Relaxed surfaces of Ni5SnSi (P4/mmm)

Miller indices refer to the conventional cell with roughly a = 3.7 Å, c = 6.4 Å. A slab's termination, or an adsorbate's site, needn't be the most stable one. Unless it was free, the lattice is the bulk crystal's, which may come from another functional.

A (001) slab (20 Ni, 4 Si and 4 Sn atoms), relaxed in RPBE with the first 18 atoms held:
28
Lattice="5.3404 0 0 0 5.3404 0 0 0 25.2636" pbc="T T F"
Ni 1.775 0.895 6.075
Ni 4.446 1.775 6.075
Ni 0.895 3.565 6.075
Ni 3.565 4.446 6.075
Si 0 0 7.178
Si 2.67 2.67 7.178
Ni 3.953 1.283 8.545
Ni 1.283 1.388 8.545
Ni 4.058 3.953 8.545
Ni 1.388 4.058 8.545
Ni 0 0 10.437
Sn 2.67 0 10.437
Sn 0 2.67 10.437
Ni 2.67 2.67 10.437
Ni 1.335 1.335 12.326
Ni 4.005 1.335 12.326
Ni 1.335 4.005 12.326
Ni 4.005 4.005 12.326
Si 0 0 13.648
Si 2.67 2.67 13.648
Ni 1.335 1.335 14.989
Ni 4.006 1.335 14.989
Ni 1.335 4.005 14.989
Ni 4.005 4.006 14.989
Ni 0 0 16.754
Ni 2.67 2.67 16.754
Sn 2.67 0 16.956
Sn 0 2.67 16.956

A (001) slab with O added as an adsorbate (20 Ni, 1 O, 4 Si and 4 Sn atoms), relaxed in RPBE with the first 18 atoms held:
29
Lattice="5.3404 0 0 0 5.3404 0 0 0 25.2636" pbc="T T F"
Sn 2.67 0 5.801
Sn 0 2.67 5.801
Ni 0 0 6.002
Ni 2.67 2.67 6.002
Ni 1.335 1.335 7.77
Ni 4.005 1.335 7.77
Ni 1.335 4.005 7.77
Ni 4.005 4.005 7.77
Si 0 0 9.108
Si 2.67 2.67 9.108
Ni 1.335 1.335 10.437
Ni 4.005 1.335 10.437
Ni 1.335 4.005 10.437
Ni 4.005 4.005 10.437
Ni 0 0 12.326
Sn 2.67 0 12.326
Sn 0 2.67 12.326
Ni 2.67 2.67 12.326
Ni 3.987 1.375 14.227
Ni 1.296 4.024 14.227
Ni 4.039 3.972 14.155
Ni 1.328 1.342 14.268
Si 5.243 0.015 15.617
Si 2.655 2.768 15.617
Ni 2.784 5.227 15.812
Ni 1.286 1.384 16.945
Ni 4.148 1.648 16.882
Ni 1.022 3.863 16.882
O 0.109 2.561 17.816

A (001) slab (20 Ni, 4 Si and 4 Sn atoms), relaxed in RPBE with the first 18 atoms held:
28
Lattice="5.3404 0 0 0 5.3404 0 0 0 25.2636" pbc="T T F"
Sn 2.67 0 5.801
Sn 0 2.67 5.801
Ni 0 0 6.002
Ni 2.67 2.67 6.002
Ni 1.335 1.335 7.77
Ni 4.005 1.335 7.77
Ni 1.335 4.005 7.77
Ni 4.005 4.005 7.77
Si 0 0 9.108
Si 2.67 2.67 9.108
Ni 1.335 1.335 10.437
Ni 4.005 1.335 10.437
Ni 1.335 4.005 10.437
Ni 4.005 4.005 10.437
Ni 0 0 12.326
Sn 2.67 0 12.326
Sn 0 2.67 12.326
Ni 2.67 2.67 12.326
Ni 3.944 1.345 14.215
Ni 4.062 3.948 14.17
Ni 1.326 4.067 14.215
Ni 1.311 1.359 14.276
Si 5.238 0.049 15.632
Si 2.621 2.772 15.632
Ni 2.893 5.118 15.954
Ni 4.306 1.827 16.74
Ni 0.844 3.705 16.74
Ni 1.371 1.3 16.898

A (001) slab with CO added as an adsorbate (1 C, 20 Ni, 1 O, 4 Si and 4 Sn atoms), relaxed in RPBE with the first 18 atoms held:
30
Lattice="5.3404 0 0 0 5.3404 0 0 0 25.2636" pbc="T T F"
Sn 2.67 0 5.801
Sn 0 2.67 5.801
Ni 0 0 6.002
Ni 2.67 2.67 6.002
Ni 1.335 1.335 7.77
Ni 4.005 1.335 7.77
Ni 1.335 4.005 7.77
Ni 4.005 4.005 7.77
Si 0 0 9.108
Si 2.67 2.67 9.108
Ni 1.335 1.335 10.437
Ni 4.005 1.335 10.437
Ni 1.335 4.005 10.437
Ni 4.005 4.005 10.437
Ni 0 0 12.326
Sn 2.67 0 12.326
Sn 0 2.67 12.326
Ni 2.67 2.67 12.326
Ni 3.996 1.313 14.173
Ni 3.995 4.028 14.175
Ni 1.357 1.346 14.281
Ni 1.357 3.994 14.282
Si 0.056 0 15.636
Si 2.744 2.669 15.675
Ni 5.064 2.669 15.907
Ni 3.225 0.003 16.181
Ni 1.405 1.313 17.008
Ni 1.407 4.027 17.006
C 2.454 0 18.024
O 2.871 5.338 19.138

A (001) slab (20 Ni, 4 Si and 4 Sn atoms), relaxed in RPBE with the first 18 atoms held:
28
Lattice="5.3404 0 0 0 5.3404 0 0 0 25.2636" pbc="T T F"
Sn 2.67 0 5.801
Sn 0 2.67 5.801
Ni 0 0 6.002
Ni 2.67 2.67 6.002
Ni 1.335 1.335 7.77
Ni 4.005 1.335 7.77
Ni 1.335 4.005 7.77
Ni 4.005 4.005 7.77
Si 0 0 9.108
Si 2.67 2.67 9.108
Ni 1.335 1.335 10.437
Ni 4.005 1.335 10.437
Ni 1.335 4.005 10.437
Ni 4.005 4.005 10.437
Ni 0 0 12.326
Sn 2.67 0 12.326
Sn 0 2.67 12.326
Ni 2.67 2.67 12.326
Ni 4.005 1.335 14.141
Ni 4.005 4.005 14.14
Ni 1.335 1.335 14.312
Ni 1.335 4.005 14.312
Si 5.302 0 15.713
Si 2.709 2.67 15.713
Ni 3.024 0 15.929
Ni 4.987 2.67 15.929
Ni 1.335 1.335 17.002
Ni 1.335 4.005 17.002

A (001) slab with O added as an adsorbate (20 Ni, 1 O, 4 Si and 4 Sn atoms), relaxed in RPBE with the first 18 atoms held:
29
Lattice="5.3404 0 0 0 5.3404 0 0 0 25.2636" pbc="T T F"
Sn 2.67 0 5.801
Sn 0 2.67 5.801
Ni 0 0 6.002
Ni 2.67 2.67 6.002
Ni 1.335 1.335 7.77
Ni 4.005 1.335 7.77
Ni 1.335 4.005 7.77
Ni 4.005 4.005 7.77
Si 0 0 9.108
Si 2.67 2.67 9.108
Ni 1.335 1.335 10.437
Ni 4.005 1.335 10.437
Ni 1.335 4.005 10.437
Ni 4.005 4.005 10.437
Ni 0 0 12.326
Sn 2.67 0 12.326
Sn 0 2.67 12.326
Ni 2.67 2.67 12.326
Ni 4.009 1.329 14.144
Ni 4.009 4.012 14.141
Ni 1.313 1.314 14.323
Ni 1.313 4.027 14.321
Si 2.785 2.672 15.662
Si 5.233 5.34 15.723
Ni 5.102 2.672 15.844
Ni 2.915 5.338 15.837
Ni 1.434 1.482 17.082
Ni 1.433 3.859 17.085
O 0.29 0.001 17.416
